Relaxed point defects in VCuK2Se4 (Fddd)

Each is one defect in a periodic cell, named by the atoms that it adds and removes. Nearby atoms may have rearranged, and its site needn't be the most stable one. Unless it was free, the lattice is the bulk crystal's, which may come from another functional.

One Cu vacancy (Cu7K16Se32V8), relaxed in r2SCAN+rVV10:
63
Lattice="11.0689 0 0 0 13.1722 0 0 -19.7583 11.7936" pbc="T T T"
V 0 0 0
Cu 2.767 0 0
V 5.534 0 0
Cu 8.302 0 0
V 2.766 6.586 0
Cu 5.534 6.586 0
V 8.303 6.586 0
Se 4.225 -1.339 1.33
Se 9.761 -1.34 1.329
Se 1.308 1.34 1.329
Se 6.844 1.339 1.33
Se 6.971 5.229 1.328
Se 1.447 5.3 1.285
Se 4.098 7.943 1.328
Se 9.622 7.872 1.285
K 4.129 3.329 1.635
K 9.715 3.371 1.626
K 1.353 9.801 1.626
K 6.939 9.843 1.635
K 0 -6.586 4.166
K 5.534 -6.586 4.179
K 2.764 -0.004 4.229
K 8.305 0.004 4.229
Se 2.852 -4.63 4.566
Se 8.39 -4.627 4.562
Se 5.472 -1.954 4.568
Se 11.007 -1.952 4.569
Se 0.062 1.952 4.569
Se 5.597 1.954 4.568
Se 2.679 4.627 4.562
Se 8.217 4.63 4.566
V 1.373 -9.879 5.897
Cu 4.138 -9.879 5.897
V 6.907 -9.879 5.897
Cu 9.675 -9.879 5.897
Cu 1.394 -3.293 5.897
V 4.162 -3.293 5.897
Cu 6.93 -3.293 5.897
V 9.696 -3.293 5.897
Se 2.679 -11.213 7.231
Se 8.217 -11.216 7.227
Se 0.062 -8.538 7.225
Se 5.597 -8.54 7.225
Se 5.472 -4.632 7.225
Se 11.007 -4.634 7.225
Se 2.852 -1.956 7.227
Se 8.39 -1.959 7.231
K 2.764 -6.582 7.564
K 8.305 -6.59 7.564
K 0 0 7.628
K 5.534 0 7.614
K 1.353 -16.387 10.167
K 6.939 -16.429 10.159
K 9.715 -9.957 10.167
K 4.129 -9.915 10.159
Se 4.098 -14.529 10.465
Se 9.622 -14.458 10.509
Se 1.447 -11.887 10.509
Se 6.971 -11.815 10.465
Se 1.308 -7.926 10.465
Se 6.844 -7.925 10.464
Se 4.225 -5.247 10.464
Se 9.761 -5.246 10.465
